Relaxed structures from a DFT study of a neutral Sn atom on Si's site in clean Si(001)-2×1, with its top layer of Ge

They can include metastable forms and reference structures, such as a clean host or a free molecule. Learned potentials proposed many of the starting structures, and made any amorphous part.

A slab (Ge16H32Si207Sn), relaxed in r2SCAN+rVV10 with the first 64 atoms held:
256
Lattice="15.3748 0 0 0 15.3748 0 0 0 32.5" pbc="T T F"
H 1.133 1.922 6
H 2.711 1.922 6
H 4.977 1.922 6
H 6.554 1.922 6
H 8.82 1.922 6
H 10.398 1.922 6
H 12.664 1.922 6
H 14.242 1.922 6
H 1.133 5.766 6
H 2.711 5.766 6
H 4.977 5.766 6
H 6.554 5.766 6
H 8.82 5.766 6
H 10.398 5.766 6
H 12.664 5.766 6
H 14.242 5.766 6
H 1.133 9.609 6
H 2.711 9.609 6
H 4.977 9.609 6
H 6.554 9.609 6
H 8.82 9.609 6
H 10.398 9.609 6
H 12.664 9.609 6
H 14.242 9.609 6
H 1.133 13.453 6
H 2.711 13.453 6
H 4.977 13.453 6
H 6.554 13.453 6
H 8.82 13.453 6
H 10.398 13.453 6
H 12.664 13.453 6
H 14.242 13.453 6
Si 0 1.922 6.968
Si 3.844 1.922 6.968
Si 7.687 1.922 6.968
Si 11.531 1.922 6.968
Si 0 5.766 6.968
Si 3.844 5.766 6.968
Si 7.687 5.766 6.968
Si 11.531 5.766 6.968
Si 0 9.609 6.968
Si 3.844 9.609 6.968
Si 7.687 9.609 6.968
Si 11.531 9.609 6.968
Si 0 13.453 6.968
Si 3.844 13.453 6.968
Si 7.687 13.453 6.968
Si 11.531 13.453 6.968
Si 0 0 8.327
Si 3.844 0 8.327
Si 7.687 0 8.327
Si 11.531 0 8.327
Si 0 3.844 8.327
Si 3.844 3.844 8.327
Si 7.687 3.844 8.327
Si 11.531 3.844 8.327
Si 0 7.687 8.327
Si 3.844 7.687 8.327
Si 7.687 7.687 8.327
Si 11.531 7.687 8.327
Si 0 11.531 8.327
Si 3.844 11.531 8.327
Si 7.687 11.531 8.327
Si 11.531 11.531 8.327
Si 1.922 0 9.684
Si 5.765 0 9.69
Si 9.61 0 9.684
Si 13.453 0 9.69
Si 1.922 3.844 9.685
Si 5.757 3.83 9.677
Si 9.618 3.83 9.672
Si 13.453 3.844 9.691
Si 1.922 7.687 9.686
Si 5.767 7.687 9.69
Si 9.608 7.687 9.684
Si 13.453 7.687 9.691
Si 1.922 11.531 9.685
Si 5.757 11.545 9.677
Si 9.618 11.545 9.672
Si 13.453 11.531 9.691
Si 1.921 1.922 11.043
Si 9.61 1.918 11.045
Si 5.746 5.745 11.028
Si 9.629 5.745 11.018
Si 1.922 5.765 11.045
Si 1.922 9.609 11.045
Si 5.746 9.629 11.028
Si 9.629 9.629 11.018
Si 1.921 13.453 11.043
Si 9.61 13.456 11.045
Si 5.765 1.919 11.055
Si 13.454 1.922 11.053
Si 13.453 5.766 11.056
Si 13.453 9.609 11.056
Si 5.765 13.456 11.056
Si 13.454 13.453 11.053
Si 7.693 5.631 12.318
Si 7.693 9.743 12.317
Si 0.006 1.921 12.41
Si 3.836 1.921 12.41
Si 7.693 1.901 12.413
Si 11.527 1.921 12.41
Si 0.006 5.766 12.412
Si 3.837 5.763 12.414
Si 11.525 5.764 12.415
Si 0.006 9.608 12.412
Si 3.837 9.612 12.414
Si 11.525 9.612 12.415
Si 0.006 13.453 12.41
Si 3.836 13.454 12.41
Si 7.693 13.473 12.413
Si 11.526 13.454 12.41
Si 0.006 0 13.772
Si 3.83 0.001 13.773
Si 7.693 0 13.779
Si 11.519 0 13.772
Si 0.013 3.843 13.772
Si 3.835 3.841 13.773
Si 7.701 3.806 13.773
Si 11.529 3.841 13.773
Si 0.006 7.687 13.775
Si 3.791 7.688 13.776
Sn 7.695 7.687 13.787
Si 11.555 7.688 13.778
Si 0.013 11.531 13.772
Si 3.835 11.534 13.773
Si 11.529 11.534 13.773
Si 7.701 11.568 13.773
Si 5.758 0 15.117
Si 13.449 0 15.115
Si 5.766 3.844 15.114
Si 13.46 3.843 15.116
Si 13.468 7.687 15.12
Si 5.766 11.53 15.114
Si 13.46 11.532 15.116
Si 1.917 0 15.154
Si 9.608 0 15.156
Si 1.924 3.843 15.155
Si 9.618 3.844 15.154
Si 1.897 7.688 15.159
Si 5.617 7.688 15.222
Si 1.924 11.532 15.155
Si 9.618 11.53 15.154
Si 9.748 7.687 15.264
Si 1.921 1.921 16.524
Si 5.763 1.923 16.47
Si 9.612 1.923 16.525
Si 13.454 1.921 16.469
Si 5.74 5.743 16.504
Si 1.92 5.762 16.528
Si 13.456 5.762 16.472
Si 1.92 9.613 16.528
Si 5.74 9.632 16.504
Si 13.456 9.612 16.472
Si 1.921 13.454 16.524
Si 5.763 13.452 16.469
Si 9.612 13.452 16.525
Si 13.454 13.454 16.469
Si 9.637 5.742 16.561
Si 9.637 9.632 16.561
Si 3.87 1.921 17.86
Si 7.659 1.923 17.855
Si 11.563 1.92 17.86
Si 15.346 1.922 17.859
Si 3.855 5.748 17.885
Si 11.58 5.747 17.886
Si 7.66 5.767 17.86
Si 15.346 5.762 17.862
Si 3.855 9.627 17.886
Si 7.66 9.608 17.86
Si 11.58 9.627 17.886
Si 15.346 9.614 17.862
Si 3.87 13.454 17.86
Si 7.659 13.452 17.855
Si 11.563 13.454 17.86
Si 15.346 13.454 17.859
Si 3.909 0 19.22
Si 7.663 0 19.214
Si 11.601 0 19.221
Si 15.35 0 19.219
Si 3.856 3.831 19.237
Si 7.621 3.843 19.218
Si 11.569 3.83 19.238
Si 15.307 3.84 19.224
Si 3.907 7.687 19.223
Si 7.663 7.687 19.22
Si 11.604 7.687 19.225
Si 15.35 7.688 19.218
Si 3.856 11.545 19.238
Si 7.621 11.532 19.218
Si 11.569 11.545 19.238
Si 15.307 11.535 19.224
Si 1.945 0.001 20.489
Si 9.634 -0.001 20.482
Si 1.888 3.837 20.5
Si 9.585 3.841 20.486
Si 1.944 7.689 20.488
Si 9.637 7.686 20.484
Si 1.888 11.541 20.501
Si 9.586 11.533 20.485
Si 5.794 0 20.666
Si 13.482 0 20.673
Si 5.739 3.841 20.669
Si 13.435 3.835 20.684
Si 5.792 7.688 20.668
Si 13.484 7.688 20.674
Si 5.739 11.533 20.67
Si 13.435 11.539 20.684
Si 1.917 1.917 21.839
Si 9.609 1.919 21.827
Si 1.92 5.767 21.83
Si 9.611 5.764 21.826
Si 1.92 9.611 21.83
Si 9.611 9.609 21.824
Si 1.916 13.461 21.84
Si 9.609 13.454 21.827
Si 5.767 1.92 22.061
Si 13.459 1.915 22.074
Si 5.766 5.765 22.059
Si 13.457 5.765 22.067
Si 5.766 9.61 22.059
Si 13.456 9.61 22.066
Si 5.767 13.455 22.061
Si 13.459 13.459 22.074
Si 3.769 1.79 23.331
Si 11.453 1.792 23.33
Si 0.079 2.042 23.346
Si 7.765 2.049 23.329
Si 0.079 5.635 23.336
Si 7.765 5.636 23.326
Si 3.767 5.894 23.327
Si 11.455 5.895 23.329
Si 3.768 9.48 23.327
Si 11.454 9.482 23.327
Si 0.079 9.736 23.335
Si 7.765 9.738 23.325
Si 0.078 13.329 23.347
Si 7.765 13.325 23.328
Si 3.77 13.584 23.331
Si 11.453 13.585 23.33
Ge 8.624 0 24.142
Ge 2.91 3.842 24.141
Ge 10.594 3.845 24.138
Ge 0.941 7.685 24.146
Ge 8.624 7.687 24.137
Ge 2.911 11.531 24.14
Ge 10.593 11.533 24.138
Ge 0.945 15.373 24.163
Ge 3.331 -0.001 24.947
Ge 11.003 0.001 24.941
Ge 0.533 3.843 24.945
Ge 8.215 3.844 24.936
Ge 3.323 7.687 24.938
Ge 11.003 7.689 24.937
Ge 0.534 11.528 24.945
Ge 8.214 11.531 24.935

A slab (Ge16H32Si207Sn), relaxed in r2SCAN+rVV10 with the first 64 atoms held:
256
Lattice="15.3748 0 0 0 15.3748 0 0 0 32.5" pbc="T T F"
H 1.133 1.922 6
H 2.711 1.922 6
H 4.977 1.922 6
H 6.554 1.922 6
H 8.82 1.922 6
H 10.398 1.922 6
H 12.664 1.922 6
H 14.242 1.922 6
H 1.133 5.766 6
H 2.711 5.766 6
H 4.977 5.766 6
H 6.554 5.766 6
H 8.82 5.766 6
H 10.398 5.766 6
H 12.664 5.766 6
H 14.242 5.766 6
H 1.133 9.609 6
H 2.711 9.609 6
H 4.977 9.609 6
H 6.554 9.609 6
H 8.82 9.609 6
H 10.398 9.609 6
H 12.664 9.609 6
H 14.242 9.609 6
H 1.133 13.453 6
H 2.711 13.453 6
H 4.977 13.453 6
H 6.554 13.453 6
H 8.82 13.453 6
H 10.398 13.453 6
H 12.664 13.453 6
H 14.242 13.453 6
Si 0 1.922 6.968
Si 3.844 1.922 6.968
Si 7.687 1.922 6.968
Si 11.531 1.922 6.968
Si 0 5.766 6.968
Si 3.844 5.766 6.968
Si 7.687 5.766 6.968
Si 11.531 5.766 6.968
Si 0 9.609 6.968
Si 3.844 9.609 6.968
Si 7.687 9.609 6.968
Si 11.531 9.609 6.968
Si 0 13.453 6.968
Si 3.844 13.453 6.968
Si 7.687 13.453 6.968
Si 11.531 13.453 6.968
Si 0 0 8.327
Si 3.844 0 8.327
Si 7.687 0 8.327
Si 11.531 0 8.327
Si 0 3.844 8.327
Si 3.844 3.844 8.327
Si 7.687 3.844 8.327
Si 11.531 3.844 8.327
Si 0 7.687 8.327
Si 3.844 7.687 8.327
Si 7.687 7.687 8.327
Si 11.531 7.687 8.327
Si 0 11.531 8.327
Si 3.844 11.531 8.327
Si 7.687 11.531 8.327
Si 11.531 11.531 8.327
Si 1.922 0 9.684
Si 5.765 0 9.69
Si 9.61 0 9.684
Si 13.453 0 9.69
Si 1.922 3.844 9.685
Si 5.757 3.83 9.677
Si 9.618 3.83 9.672
Si 13.453 3.844 9.691
Si 1.922 7.687 9.686
Si 5.767 7.687 9.69
Si 9.607 7.687 9.684
Si 13.452 7.687 9.691
Si 1.922 11.531 9.685
Si 5.757 11.544 9.677
Si 9.618 11.545 9.672
Si 13.453 11.53 9.691
Si 1.921 1.922 11.043
Si 9.61 1.919 11.045
Si 5.746 5.745 11.028
Si 9.629 5.745 11.018
Si 1.922 5.765 11.045
Si 1.922 9.609 11.045
Si 5.746 9.629 11.028
Si 9.629 9.63 11.018
Si 1.921 13.453 11.043
Si 9.61 13.456 11.045
Si 5.765 1.919 11.055
Si 13.454 1.922 11.053
Si 13.453 5.766 11.056
Si 13.453 9.609 11.056
Si 5.765 13.456 11.055
Si 13.454 13.453 11.053
Si 7.693 5.631 12.317
Si 7.693 9.743 12.317
Si 0.006 1.922 12.41
Si 3.836 1.921 12.41
Si 7.693 1.901 12.413
Si 11.526 1.921 12.41
Si 0.006 5.765 12.412
Si 3.837 5.764 12.414
Si 11.525 5.764 12.415
Si 0.006 9.609 12.412
Si 3.837 9.612 12.414
Si 11.525 9.611 12.415
Si 0.006 13.453 12.41
Si 3.836 13.455 12.41
Si 7.693 13.473 12.413
Si 11.527 13.455 12.41
Si 0.013 0 13.771
Si 3.837 0 13.773
Si 7.701 0 13.778
Si 11.526 0 13.773
Si 0.006 3.843 13.773
Si 3.828 3.841 13.772
Si 7.693 3.806 13.774
Si 11.522 3.841 13.773
Si 0.013 7.687 13.774
Si 3.798 7.688 13.776
Sn 7.705 7.687 13.785
Si 11.563 7.688 13.778
Si 0.006 11.531 13.773
Si 3.827 11.534 13.772
Si 11.521 11.534 13.773
Si 7.693 11.568 13.774
Si 5.768 0 15.116
Si 13.459 0 15.114
Si 5.757 3.845 15.114
Si 13.45 3.843 15.116
Si 13.478 7.688 15.119
Si 5.757 11.53 15.114
Si 13.45 11.532 15.116
Si 1.925 0 15.154
Si 9.616 0 15.156
Si 1.916 3.843 15.155
Si 9.61 3.844 15.153
Si 1.906 7.687 15.159
Si 5.629 7.688 15.22
Si 1.916 11.532 15.155
Si 9.61 11.53 15.153
Si 9.757 7.687 15.265
Si 1.921 1.921 16.524
Si 5.763 1.923 16.469
Si 9.612 1.923 16.525
Si 13.454 1.921 16.468
Si 5.74 5.744 16.503
Si 1.92 5.762 16.528
Si 13.455 5.763 16.472
Si 1.92 9.612 16.528
Si 5.74 9.632 16.503
Si 13.455 9.612 16.472
Si 1.921 13.454 16.524
Si 5.763 13.452 16.469
Si 9.612 13.452 16.525
Si 13.454 13.454 16.468
Si 9.636 5.742 16.561
Si 9.636 9.633 16.562
Si 3.87 1.922 17.859
Si 7.659 1.922 17.855
Si 11.563 1.921 17.86
Si 15.346 1.92 17.858
Si 3.855 5.747 17.886
Si 11.58 5.746 17.886
Si 7.659 5.768 17.86
Si 15.346 5.763 17.861
Si 3.855 9.628 17.885
Si 7.659 9.607 17.86
Si 11.58 9.628 17.886
Si 15.346 9.612 17.862
Si 3.87 13.453 17.859
Si 7.659 13.453 17.854
Si 11.563 13.453 17.86
Si 15.346 13.455 17.858
Si 3.866 0 19.218
Si 7.621 0 19.216
Si 11.558 0 19.218
Si 15.308 0 19.22
Si 3.899 3.83 19.238
Si 7.663 3.843 19.217
Si 11.612 3.829 19.239
Si 15.35 3.84 19.222
Si 3.864 7.688 19.223
Si 7.621 7.687 19.222
Si 11.561 7.687 19.223
Si 15.308 7.687 19.219
Si 3.899 11.545 19.238
Si 7.663 11.532 19.216
Si 11.612 11.545 19.239
Si 15.35 11.535 19.222
Si 1.896 0.001 20.488
Si 9.584 0 20.482
Si 1.938 3.836 20.499
Si 9.635 3.842 20.485
Si 1.894 7.688 20.49
Si 9.587 7.687 20.484
Si 1.938 11.541 20.499
Si 9.635 11.533 20.485
Si 5.739 0 20.666
Si 13.428 -0.001 20.672
Si 5.793 3.842 20.669
Si 13.49 3.835 20.684
Si 5.737 7.687 20.668
Si 13.429 7.687 20.673
Si 5.793 11.534 20.669
Si 13.49 11.54 20.684
Si 1.915 1.916 21.839
Si 9.609 1.92 21.826
Si 1.919 5.765 21.831
Si 9.611 5.765 21.825
Si 1.919 9.611 21.831
Si 9.611 9.61 21.824
Si 1.916 13.461 21.839
Si 9.609 13.454 21.827
Si 5.767 1.92 22.061
Si 13.459 1.915 22.073
Si 5.766 5.765 22.06
Si 13.456 5.765 22.065
Si 5.766 9.61 22.059
Si 13.456 9.609 22.065
Si 5.767 13.455 22.061
Si 13.459 13.459 22.073
Si 0.078 1.784 23.348
Si 7.765 1.792 23.328
Si 3.769 2.048 23.33
Si 11.453 2.048 23.328
Si 3.767 5.636 23.328
Si 11.455 5.636 23.328
Si 0.078 5.893 23.336
Si 7.765 5.895 23.326
Si 0.078 9.479 23.336
Si 7.765 9.481 23.324
Si 3.767 9.738 23.327
Si 11.454 9.737 23.326
Si 3.769 13.325 23.33
Si 11.453 13.325 23.329
Si 0.079 13.588 23.347
Si 7.765 13.584 23.329
Ge 2.912 -0.001 24.15
Ge 10.591 -0.001 24.142
Ge 0.937 3.84 24.146
Ge 8.624 3.844 24.139
Ge 2.91 7.687 24.14
Ge 10.594 7.686 24.138
Ge 0.937 11.531 24.147
Ge 8.624 11.532 24.139
Ge 8.212 0.001 24.94
Ge 3.32 3.843 24.938
Ge 11.004 3.842 24.937
Ge 0.531 7.686 24.945
Ge 8.214 7.689 24.934
Ge 3.32 11.53 24.938
Ge 11.004 11.53 24.937
Ge 0.535 -0.001 24.965
